Relaxed surfaces of Mo17O24 (R-3)

Miller indices refer to the conventional cell with roughly a = 10.7 Å, c = 14.9 Å. A slab's termination, or an adsorbate's site, needn't be the most stable one. Unless it was free, the lattice is the bulk crystal's, which may come from another functional.

A (0001) slab (34 Mo and 48 O atoms), relaxed in r2SCAN+U with the first 32 atoms held:
82
Lattice="10.5252 0 0 -5.2626 9.1151 0 0 0 24.7604" pbc="T T F"
O 6.112 1.617 9.753
O 3.607 3.014 9.753
O 6.069 4.484 9.753
O 0.806 1.644 9.888
O -1.625 3.038 9.856
O 0.874 4.45 9.914
O -1.846 6.133 9.914
O 3.444 6.188 9.856
O -4.242 7.595 9.888
O 0.972 7.647 9.914
O -1.819 9.004 9.856
O 3.436 8.991 9.888
Mo 2.636 1.531 10.931
Mo 7.881 1.518 10.931
Mo 5.27 6.067 10.931
Mo 5.263 3.038 11.117
Mo 0 6.077 11.136
Mo -0.008 3.049 11.322
Mo -2.619 7.597 11.322
Mo 2.626 7.584 11.322
O 4.291 1.468 12.34
O 7.108 2.982 12.34
O 4.389 4.665 12.34
O 1.827 0.124 12.365
O 7.081 0.111 12.397
O 9.505 1.52 12.365
O 1.818 2.927 12.397
O 6.888 6.077 12.397
O 4.456 7.471 12.365
O -0.807 4.631 12.5
O 1.656 6.101 12.5
O -0.849 7.498 12.5
Mo 0.02 0.018 5.098
Mo 2.597 1.527 6.777
Mo 7.906 1.487 6.783
Mo 5.282 6.102 6.783
O 4.479 1.434 7.255
O 7.044 3.163 7.253
O 4.262 4.516 7.255
O -0.765 1.428 7.379
O 1.77 3.15 7.35
O -3.422 6.007 7.352
O 4.409 7.74 7.376
O -3.641 9.065 7.38
O 1.649 9.073 7.351
O -0.898 4.572 7.52
O 1.753 6.053 7.518
O -0.854 7.607 7.518
Mo 5.263 3.038 8.345
Mo 0.014 3.005 8.479
Mo 0 6.077 8.46
Mo -2.667 7.601 8.479
Mo 2.654 7.625 8.479
Mo 5.237 0.028 8.652
Mo 7.881 4.523 8.652
Mo 2.666 4.565 8.652
Mo 0 0 8.758
Mo 0 0 13.496
Mo -2.619 4.592 13.601
Mo 2.596 4.55 13.601
Mo 0.026 9.087 13.602
Mo 2.609 1.49 13.775
Mo 7.929 1.514 13.773
Mo 5.262 3.038 13.794
Mo 5.249 6.111 13.774
Mo 0.001 6.077 13.908
O 6.116 1.509 14.735
O 3.51 3.063 14.736
O 6.16 4.543 14.734
O 3.614 0.041 14.903
O 8.903 0.05 14.872
O 0.853 1.375 14.878
O 8.683 3.108 14.9
O 3.493 5.965 14.903
O 6.027 7.688 14.877
O 1.001 4.599 15
O -1.78 5.95 15.001
O 0.785 7.681 14.997
Mo -0.02 3.013 15.469
Mo -2.643 7.626 15.468
Mo 2.667 7.589 15.478
Mo 5.234 9.095 17.155

A (0001) slab (34 Mo and 48 O atoms), relaxed in r2SCAN+U with the first 25 atoms held:
82
Lattice="10.5252 0 0 -5.2626 9.1151 0 0 0 24.7604" pbc="T T F"
Mo 0.02 0.018 5.102
Mo 2.597 1.527 6.781
Mo 7.906 1.487 6.787
Mo 5.282 6.102 6.787
O 4.479 1.434 7.259
O 7.044 3.163 7.257
O 4.262 4.516 7.259
O -0.765 1.428 7.382
O 1.77 3.15 7.354
O -3.422 6.007 7.356
O 4.409 7.74 7.379
O -3.641 9.065 7.384
O 1.649 9.073 7.355
O -0.898 4.572 7.523
O 1.753 6.053 7.521
O -0.854 7.607 7.522
Mo 5.263 3.038 8.349
Mo 0.014 3.005 8.483
Mo 0 6.077 8.463
Mo -2.667 7.601 8.483
Mo 2.654 7.625 8.482
Mo 5.237 0.028 8.655
Mo 7.881 4.523 8.656
Mo 2.666 4.565 8.656
Mo 0 0 8.761
O 6.112 1.649 9.794
O 3.635 2.998 9.794
O 6.041 4.469 9.794
O 0.93 7.606 9.849
O 0.857 1.582 9.896
O -1.658 3.036 9.858
O 0.859 4.507 9.851
O -1.789 6.116 9.85
O 3.462 6.161 9.858
O -4.321 7.583 9.896
O -1.804 9.032 9.86
O 3.465 9.066 9.896
Mo 2.647 1.517 10.953
Mo 7.889 1.534 10.954
Mo 5.252 6.066 10.953
Mo 0 6.077 11.081
Mo 5.263 3.039 11.168
Mo 0.013 3.042 11.276
Mo -2.635 7.583 11.276
Mo 2.622 7.606 11.275
O 1.778 0.051 12.317
O 9.592 1.515 12.318
O 4.417 7.551 12.317
O 7.065 0.076 12.37
O 4.334 1.509 12.408
O 1.796 2.96 12.371
O 7.053 3 12.407
O -0.772 4.635 12.435
O 4.401 4.609 12.405
O 1.634 6.13 12.436
O 6.926 6.081 12.373
O -0.864 7.467 12.437
Mo 0 0.001 13.486
Mo -2.593 4.607 13.586
Mo 2.571 4.566 13.583
Mo 0.025 9.058 13.584
Mo 2.58 1.48 13.735
Mo 7.955 1.494 13.737
Mo 5.251 6.142 13.737
Mo 5.263 3.041 13.841
Mo -0.001 6.077 13.864
O 6.153 1.468 14.71
O 3.454 3.053 14.711
O 6.18 4.599 14.711
O 3.596 0.044 14.859
O 8.912 0.052 14.874
O 0.852 1.377 14.87
O 8.692 3.092 14.859
O 3.499 5.981 14.862
O 6.03 7.69 14.868
O 0.982 4.613 14.984
O -1.759 5.958 14.99
O 0.776 7.659 14.986
Mo -0.015 3.019 15.46
Mo -2.64 7.623 15.459
Mo 2.658 7.594 15.457
Mo -5.252 9.098 17.135

A (0001) slab with CO added as an adsorbate (1 C, 34 Mo and 49 O atoms), relaxed in r2SCAN+U with the first 25 atoms held:
84
Lattice="10.5252 0 0 -5.2626 9.1151 0 0 0 24.7604" pbc="T T F"
Mo 0.02 0.018 5.102
Mo 2.597 1.527 6.781
Mo 7.906 1.487 6.787
Mo 5.282 6.102 6.787
O 4.479 1.434 7.259
O 7.044 3.163 7.257
O 4.262 4.516 7.259
O -0.765 1.428 7.382
O 1.77 3.15 7.354
O -3.422 6.007 7.356
O 4.409 7.74 7.379
O -3.641 9.065 7.384
O 1.649 9.073 7.355
O -0.898 4.572 7.523
O 1.753 6.053 7.521
O -0.854 7.607 7.522
Mo 5.263 3.038 8.349
Mo 0.014 3.005 8.483
Mo 0 6.077 8.463
Mo -2.667 7.601 8.483
Mo 2.654 7.625 8.482
Mo 5.237 0.028 8.655
Mo 7.881 4.523 8.656
Mo 2.666 4.565 8.656
Mo 0 0 8.761
O 6.107 1.646 9.783
O 3.633 3.004 9.783
O 6.047 4.467 9.783
O 0.845 1.585 9.902
O -1.653 3.042 9.854
O 0.854 4.503 9.858
O -1.786 6.123 9.857
O 3.456 6.163 9.857
O -4.314 7.585 9.903
O 0.936 7.604 9.856
O -1.803 9.027 9.853
O 3.464 9.058 9.905
Mo 2.666 1.524 10.932
Mo 7.87 1.554 10.937
Mo 5.248 6.039 10.935
Mo 0.004 6.078 11.076
Mo 5.264 3.04 11.209
Mo 0 3.039 11.276
Mo -2.627 7.593 11.274
Mo 2.626 7.598 11.277
O 1.807 0.076 12.33
O 7.043 0.089 12.348
O 9.544 1.534 12.342
O 4.423 7.501 12.337
O 4.332 1.515 12.353
O 1.808 2.966 12.355
O 7.047 3.016 12.359
O -0.811 4.636 12.426
O 4.407 4.598 12.37
O 1.663 6.088 12.431
O 6.93 6.066 12.355
O -0.839 7.503 12.428
Mo 10.52 0.003 13.45
Mo 5.27 0.011 13.548
Mo -2.618 4.575 13.548
Mo 2.624 4.541 13.557
Mo 2.647 1.504 13.693
Mo 7.866 1.548 13.701
Mo 5.249 6.069 13.696
Mo 0.006 6.082 13.837
O 8.88 0.079 14.802
O 0.88 1.373 14.811
O 6.122 1.455 14.83
O 6.013 7.663 14.806
O 3.603 0.068 14.865
O 3.393 3.053 14.867
O 8.666 3.093 14.86
O 0.989 4.606 14.935
O 6.259 4.65 14.883
O -1.76 5.961 14.937
O 3.525 5.952 14.866
O 0.784 7.677 14.931
Mo -0.007 3.005 15.378
Mo 5.247 3.124 15.358
Mo -2.654 7.621 15.379
Mo 2.665 7.604 15.381
Mo 5.233 9.083 17.08
C 5.289 3.054 17.306
O 5.313 3.02 18.459

A (0001) slab with CO added as an adsorbate (1 C, 34 Mo and 49 O atoms), relaxed in r2SCAN+U with the first 25 atoms held:
84
Lattice="10.5252 0 0 -5.2626 9.1151 0 0 0 24.7604" pbc="T T F"
Mo 0.02 0.018 5.102
Mo 2.597 1.527 6.781
Mo 7.906 1.487 6.787
Mo 5.282 6.102 6.787
O 4.479 1.434 7.259
O 7.044 3.163 7.257
O 4.262 4.516 7.259
O -0.765 1.428 7.382
O 1.77 3.15 7.354
O -3.422 6.007 7.356
O 4.409 7.74 7.379
O -3.641 9.065 7.384
O 1.649 9.073 7.355
O -0.898 4.572 7.523
O 1.753 6.053 7.521
O -0.854 7.607 7.522
Mo 5.263 3.038 8.349
Mo 0.014 3.005 8.483
Mo 0 6.077 8.463
Mo -2.667 7.601 8.483
Mo 2.654 7.625 8.482
Mo 5.237 0.028 8.655
Mo 7.881 4.523 8.656
Mo 2.666 4.565 8.656
Mo 0 0 8.761
O 6.114 1.644 9.795
O 3.644 3.003 9.798
O 6.042 4.461 9.801
O -1.786 6.117 9.849
O 0.935 7.61 9.85
O 0.853 1.587 9.899
O -1.662 3.033 9.862
O 0.86 4.504 9.851
O 3.454 6.164 9.861
O -4.327 7.578 9.889
O -1.807 9.039 9.853
O 3.466 9.069 9.896
Mo 2.647 1.524 10.948
Mo 5.248 6.06 10.948
Mo 7.885 1.528 10.964
Mo 0.006 6.081 11.077
Mo 5.27 3.026 11.176
Mo 0.009 3.049 11.28
Mo -2.639 7.588 11.266
Mo 2.624 7.613 11.279
O 1.759 0.06 12.291
O 9.581 1.52 12.33
O 6.924 6.076 12.342
O 4.426 7.558 12.321
O 7.074 0.075 12.405
O 4.336 1.493 12.412
O 1.8 2.971 12.361
O 7.06 2.967 12.44
O -0.775 4.65 12.435
O 4.408 4.599 12.405
O 1.643 6.138 12.434
O -0.864 7.48 12.407
Mo 0.011 0.012 13.455
Mo -2.603 4.635 13.581
Mo 2.574 4.571 13.574
Mo 0.001 9.036 13.605
Mo 2.578 1.471 13.726
Mo 5.275 6.139 13.725
Mo 7.962 1.487 13.779
Mo 5.261 3.028 13.854
Mo -0.019 6.109 13.851
O 6.147 1.448 14.727
O 3.443 3.047 14.704
O 6.175 4.593 14.715
O 3.527 0 14.817
O 0.81 1.485 14.808
O 3.515 5.992 14.847
O -4.409 7.669 14.812
O 8.681 3.118 14.866
O -1.797 6.069 14.893
O 8.959 0.047 14.983
O 0.994 4.665 14.984
O 0.756 7.668 15.025
Mo -0.045 3.118 15.512
Mo 2.632 7.561 15.473
Mo -2.642 7.664 15.764
Mo 0.125 0.011 16.526
C -3.014 8.72 17.548
O -2.669 9.092 18.601

A (0001) slab with CO added as an adsorbate (1 C, 34 Mo and 49 O atoms), relaxed in r2SCAN+U with the first 25 atoms held:
84
Lattice="10.5252 0 0 -5.2626 9.1151 0 0 0 24.7604" pbc="T T F"
Mo 0.02 0.018 5.102
Mo 2.597 1.527 6.781
Mo 7.906 1.487 6.787
Mo 5.282 6.102 6.787
O 4.479 1.434 7.259
O 7.044 3.163 7.257
O 4.262 4.516 7.259
O -0.765 1.428 7.382
O 1.77 3.15 7.354
O -3.422 6.007 7.356
O 4.409 7.74 7.379
O -3.641 9.065 7.384
O 1.649 9.073 7.355
O -0.898 4.572 7.523
O 1.753 6.053 7.521
O -0.854 7.607 7.522
Mo 5.263 3.038 8.349
Mo 0.014 3.005 8.483
Mo 0 6.077 8.463
Mo -2.667 7.601 8.483
Mo 2.654 7.625 8.482
Mo 5.237 0.028 8.655
Mo 7.881 4.523 8.656
Mo 2.666 4.565 8.656
Mo 0 0 8.761
O 6.117 1.644 9.794
O 3.641 3.001 9.796
O 6.041 4.462 9.8
O -1.785 6.115 9.848
O 0.847 1.586 9.899
O -1.661 3.036 9.861
O 0.861 4.502 9.85
O 3.457 6.164 9.861
O -4.328 7.577 9.888
O 0.936 7.608 9.851
O -1.809 9.039 9.854
O 3.466 9.071 9.898
Mo 2.64 1.522 10.948
Mo 5.25 6.063 10.95
Mo 7.889 1.533 10.966
Mo 0.007 6.076 11.077
Mo 5.268 3.026 11.172
Mo 0.006 3.048 11.28
Mo -2.641 7.584 11.266
Mo 2.63 7.613 11.28
O 1.76 0.056 12.286
O 9.583 1.53 12.343
O 6.929 6.069 12.348
O 4.43 7.566 12.322
O 7.079 0.08 12.398
O 4.32 1.496 12.407
O 1.789 2.962 12.375
O 7.055 2.98 12.436
O -0.778 4.646 12.441
O 4.405 4.595 12.401
O 1.643 6.136 12.437
O -0.863 7.472 12.401
Mo 0.024 0.016 13.486
Mo -2.602 4.627 13.597
Mo 2.58 4.565 13.57
Mo -0.002 9.038 13.586
Mo 2.57 1.449 13.732
Mo 5.276 6.137 13.718
Mo 7.956 1.491 13.776
Mo 5.251 3.024 13.847
Mo -0.023 6.108 13.852
O 6.136 1.447 14.721
O 3.435 3.032 14.707
O 6.168 4.585 14.713
O -4.408 7.675 14.777
O -1.749 9.035 14.752
O 0.855 1.369 14.921
O 8.684 3.113 14.89
O -1.776 6.038 14.923
O 3.52 5.974 14.854
O 8.951 0.061 14.957
O 0.996 4.661 14.978
O 0.745 7.67 15.021
Mo 0.006 3.058 15.387
Mo 2.638 7.58 15.379
Mo -2.681 7.607 15.744
Mo 5.319 8.94 16.923
C -3.507 6.318 17.258
O 6.709 5.591 18.078

A (0001) slab with CO added as an adsorbate (1 C, 34 Mo and 49 O atoms, net moment 2 μB), relaxed in r2SCAN+U with the first 25 atoms held:
84
Lattice="10.5252 0 0 -5.2626 9.1151 0 0 0 24.7604" pbc="T T F"
Mo 0.02 0.018 5.102
Mo 2.597 1.527 6.781
Mo 7.906 1.487 6.787
Mo 5.282 6.102 6.787
O 4.479 1.434 7.259
O 7.044 3.163 7.257
O 4.262 4.516 7.259
O -0.765 1.428 7.382
O 1.77 3.15 7.354
O -3.422 6.007 7.356
O 4.409 7.74 7.379
O -3.641 9.065 7.384
O 1.649 9.073 7.355
O -0.898 4.572 7.523
O 1.753 6.053 7.521
O -0.854 7.607 7.522
Mo 5.263 3.038 8.349
Mo 0.014 3.005 8.483
Mo 0 6.077 8.463
Mo -2.667 7.601 8.483
Mo 2.654 7.625 8.482
Mo 5.237 0.028 8.655
Mo 7.881 4.523 8.656
Mo 2.666 4.565 8.656
Mo 0 0 8.761
O 6.112 1.647 9.78
O 3.631 3.001 9.78
O 6.045 4.473 9.779
O 0.84 1.586 9.903
O -1.647 3.044 9.854
O 0.854 4.504 9.859
O -1.788 6.122 9.86
O 3.451 6.165 9.858
O -4.312 7.59 9.905
O 0.937 7.604 9.858
O -1.803 9.021 9.856
O 3.468 9.049 9.906
Mo 2.664 1.52 10.927
Mo 7.878 1.551 10.928
Mo 5.244 6.044 10.934
Mo 0.002 6.078 11.08
Mo 5.264 3.043 11.207
Mo 0.005 3.041 11.279
Mo -2.631 7.589 11.279
Mo 2.626 7.598 11.281
O 1.811 0.076 12.34
O 7.041 0.095 12.346
O 4.331 1.508 12.327
O 9.552 1.534 12.345
O 7.062 3.013 12.325
O 4.398 4.608 12.348
O 1.819 2.968 12.352
O -0.805 4.638 12.44
O 1.654 6.095 12.443
O 6.923 6.056 12.355
O -0.843 7.499 12.439
O 4.42 7.498 12.351
Mo 10.522 0.001 13.447
Mo 5.263 0.03 13.541
Mo 7.885 4.553 13.546
Mo 2.639 4.541 13.552
Mo 2.675 1.516 13.691
Mo 7.858 1.566 13.689
Mo 5.249 6.036 13.705
Mo -0.001 6.082 13.847
O 6.074 1.543 14.75
O 8.88 0.101 14.812
O 0.897 1.379 14.806
O 3.452 3.073 14.826
O 6.206 4.542 14.801
O 6.003 7.653 14.82
O 3.618 0.089 14.892
O 8.647 3.092 14.887
O 1.001 4.606 14.944
O -1.78 5.948 14.944
O 3.518 5.948 14.886
O 0.767 7.698 14.942
Mo -0.013 3.009 15.345
Mo -2.649 7.628 15.341
Mo 2.655 7.612 15.329
Mo 5.224 3.089 15.627
Mo -0.005 0.018 16.984
C 4.458 4.414 17.169
O 4.078 5.006 18.057

A (0001) slab with H2O added as an adsorbate (2 H, 34 Mo and 49 O atoms), relaxed in r2SCAN+U with the first 25 atoms held:
85
Lattice="10.5252 0 0 -5.2626 9.1151 0 0 0 24.7604" pbc="T T F"
Mo 0.02 0.018 5.102
Mo 2.597 1.527 6.781
Mo 7.906 1.487 6.787
Mo 5.282 6.102 6.787
O 4.479 1.434 7.259
O 7.044 3.163 7.257
O 4.262 4.516 7.259
O -0.765 1.428 7.382
O 1.77 3.15 7.354
O -3.422 6.007 7.356
O 4.409 7.74 7.379
O -3.641 9.065 7.384
O 1.649 9.073 7.355
O -0.898 4.572 7.523
O 1.753 6.053 7.521
O -0.854 7.607 7.522
Mo 5.263 3.038 8.349
Mo 0.014 3.005 8.483
Mo 0 6.077 8.463
Mo -2.667 7.601 8.483
Mo 2.654 7.625 8.482
Mo 5.237 0.028 8.655
Mo 7.881 4.523 8.656
Mo 2.666 4.565 8.656
Mo 0 0 8.761
O 6.11 1.649 9.794
O 3.639 2.999 9.796
O 0.859 4.511 9.85
O 6.042 4.468 9.796
O 0.934 7.61 9.847
O 0.861 1.58 9.892
O -1.66 3.033 9.857
O -1.79 6.119 9.851
O 3.463 6.159 9.86
O -4.326 7.579 9.896
O -1.805 9.03 9.86
O 3.463 9.063 9.899
Mo 2.648 1.517 10.95
Mo 7.886 1.53 10.956
Mo 5.253 6.063 10.96
Mo 0 6.085 11.078
Mo 5.268 3.038 11.167
Mo 0.013 3.042 11.272
Mo -2.643 7.583 11.277
Mo 2.622 7.602 11.279
O 1.771 0.056 12.316
O 9.596 1.509 12.298
O 4.415 7.54 12.329
O 7.066 0.072 12.374
O 4.336 1.518 12.416
O 1.798 2.954 12.366
O 7.054 3.004 12.419
O -0.772 4.642 12.413
O 4.408 4.597 12.417
O 1.637 6.118 12.44
O 6.92 6.082 12.386
O -0.87 7.483 12.427
Mo 10.513 0.014 13.489
Mo -2.56 4.599 13.598
Mo 2.564 4.554 13.583
Mo 0.03 9.059 13.584
Mo 2.569 1.47 13.729
Mo 7.984 1.507 13.74
Mo 5.253 6.131 13.747
Mo 5.283 3.032 13.848
Mo -0.018 6.075 13.851
O 6.173 1.465 14.716
O 6.195 4.588 14.719
O 3.451 3.039 14.76
O -1.703 3.08 14.776
O 3.597 0.052 14.864
O 8.915 0.052 14.887
O 0.844 1.38 14.854
O 0.942 4.613 14.93
O 3.495 5.947 14.884
O 6.021 7.693 14.87
O -1.755 5.955 15.016
O 0.768 7.654 14.988
Mo -2.642 7.621 15.435
Mo 2.657 7.585 15.418
Mo 0.075 3 15.653
H 2.712 2.967 16.184
O 1.99 2.904 16.884
Mo 5.17 8.851 17.147
H 2.143 3.652 17.469

A (0001) slab with H2O added as an adsorbate (2 H, 34 Mo and 49 O atoms, net moment 2 μB), relaxed in r2SCAN+U with the first 25 atoms held:
85
Lattice="10.5252 0 0 -5.2626 9.1151 0 0 0 24.7604" pbc="T T F"
Mo 0.02 0.018 5.102
Mo 2.597 1.527 6.781
Mo 7.906 1.487 6.787
Mo 5.282 6.102 6.787
O 4.479 1.434 7.259
O 7.044 3.163 7.257
O 4.262 4.516 7.259
O -0.765 1.428 7.382
O 1.77 3.15 7.354
O -3.422 6.007 7.356
O 4.409 7.74 7.379
O -3.641 9.065 7.384
O 1.649 9.073 7.355
O -0.898 4.572 7.523
O 1.753 6.053 7.521
O -0.854 7.607 7.522
Mo 5.263 3.038 8.349
Mo 0.014 3.005 8.483
Mo 0 6.077 8.463
Mo -2.667 7.601 8.483
Mo 2.654 7.625 8.482
Mo 5.237 0.028 8.655
Mo 7.881 4.523 8.656
Mo 2.666 4.565 8.656
Mo 0 0 8.761
O 6.112 1.644 9.781
O 3.632 3 9.78
O 6.044 4.471 9.782
O 0.849 1.584 9.902
O -1.646 3.043 9.858
O 0.855 4.505 9.86
O -1.79 6.123 9.859
O 3.45 6.167 9.856
O -4.31 7.593 9.905
O 0.932 7.603 9.855
O -1.802 9.02 9.857
O 3.467 9.053 9.902
Mo 2.671 1.518 10.931
Mo 7.875 1.549 10.932
Mo 5.243 6.049 10.931
Mo -0.001 6.078 11.079
Mo 5.263 3.039 11.209
Mo 0.011 3.039 11.278
Mo -2.632 7.59 11.279
Mo 2.621 7.601 11.275
O 4.342 1.505 12.343
O 9.551 1.535 12.341
O 7.054 2.994 12.338
O 4.394 4.611 12.332
O 4.41 7.513 12.339
O 1.818 0.078 12.35
O 7.042 0.091 12.357
O 1.829 2.968 12.355
O -0.801 4.631 12.435
O 1.651 6.101 12.439
O 6.923 6.055 12.353
O -0.847 7.499 12.444
Mo 10.516 0.002 13.442
Mo 5.274 0.017 13.55
Mo 7.875 4.543 13.544
Mo 2.648 4.55 13.553
Mo 2.681 1.536 13.698
Mo 7.871 1.555 13.706
Mo 5.236 6.035 13.692
Mo 0.002 6.069 13.841
O 8.9 0.1 14.844
O 0.894 1.396 14.784
O 6.143 1.446 14.831
O 3.465 3.096 14.82
O 6.188 4.565 14.772
O 5.982 7.657 14.828
O 3.614 0.066 14.921
O 8.638 3.09 14.901
O 1.005 4.605 14.944
O 3.523 5.947 14.9
O 0.766 7.678 14.938
O -1.771 5.916 14.956
Mo -0.02 3.02 15.35
Mo -2.674 7.572 15.299
Mo 2.656 7.61 15.325
Mo 5.263 3.018 15.616
H 4.111 0.78 16.304
Mo 0.18 0.12 16.963
O 4.396 1.449 16.991
H 3.587 1.685 17.458

A (0001) slab (34 Mo and 48 O atoms), relaxed in r2SCAN+U with the first 25 atoms held:
82
Lattice="10.5252 0 0 -5.2626 9.1151 0 0 0 24.7604" pbc="T T F"
Mo 0.02 0.018 5.102
Mo 2.597 1.527 6.781
Mo 7.906 1.487 6.787
Mo 5.282 6.102 6.787
O 4.479 1.434 7.259
O 7.044 3.163 7.257
O 4.262 4.516 7.259
O -0.765 1.428 7.382
O 1.77 3.15 7.354
O -3.422 6.007 7.356
O 4.409 7.74 7.379
O -3.641 9.065 7.384
O 1.649 9.073 7.355
O -0.898 4.572 7.523
O 1.753 6.053 7.521
O -0.854 7.607 7.522
Mo 5.263 3.038 8.349
Mo 0.014 3.005 8.483
Mo 0 6.077 8.463
Mo -2.667 7.601 8.483
Mo 2.654 7.625 8.482
Mo 5.237 0.028 8.655
Mo 7.881 4.523 8.656
Mo 2.666 4.565 8.656
Mo 0 0 8.761
O 6.107 1.646 9.785
O 3.635 3.004 9.785
O 6.046 4.465 9.786
O 0.848 1.586 9.903
O -1.653 3.041 9.853
O 0.854 4.505 9.857
O -1.789 6.122 9.857
O 3.455 6.163 9.854
O -4.312 7.588 9.903
O 0.935 7.603 9.856
O -1.802 9.026 9.854
O 3.465 9.056 9.903
Mo 2.67 1.523 10.934
Mo 7.872 1.551 10.934
Mo 5.246 6.042 10.934
Mo 0 6.077 11.076
Mo 5.262 3.039 11.216
Mo 0.002 3.042 11.274
Mo -2.629 7.593 11.274
Mo 2.627 7.595 11.274
O 1.815 0.077 12.336
O 9.551 1.533 12.336
O 4.422 7.506 12.336
O 7.048 0.083 12.35
O 4.335 1.509 12.36
O 1.81 2.97 12.353
O 7.052 3.003 12.358
O -0.816 4.635 12.429
O 4.4 4.607 12.358
O 1.656 6.092 12.43
O 6.929 6.064 12.353
O -0.842 7.505 12.43
Mo 0 0 13.446
Mo 5.276 0.001 13.554
Mo 2.626 4.547 13.554
Mo -2.638 4.569 13.554
Mo 2.65 1.518 13.697
Mo 7.884 1.537 13.695
Mo 5.251 6.061 13.697
Mo 0 6.077 13.836
O 8.891 0.073 14.809
O 0.879 1.378 14.813
O 6.016 7.665 14.811
O 3.614 0.082 14.876
O 6.165 1.403 14.87
O 3.393 3.076 14.87
O 8.65 3.089 14.873
O 0.989 4.608 14.938
O 6.228 4.639 14.871
O 3.524 5.948 14.876
O -1.768 5.956 14.94
O 0.779 7.668 14.938
Mo 5.262 3.039 15.347
Mo -0.016 3.012 15.366
Mo -2.647 7.625 15.366
Mo 2.663 7.597 15.372
Mo 5.242 9.101 17.014
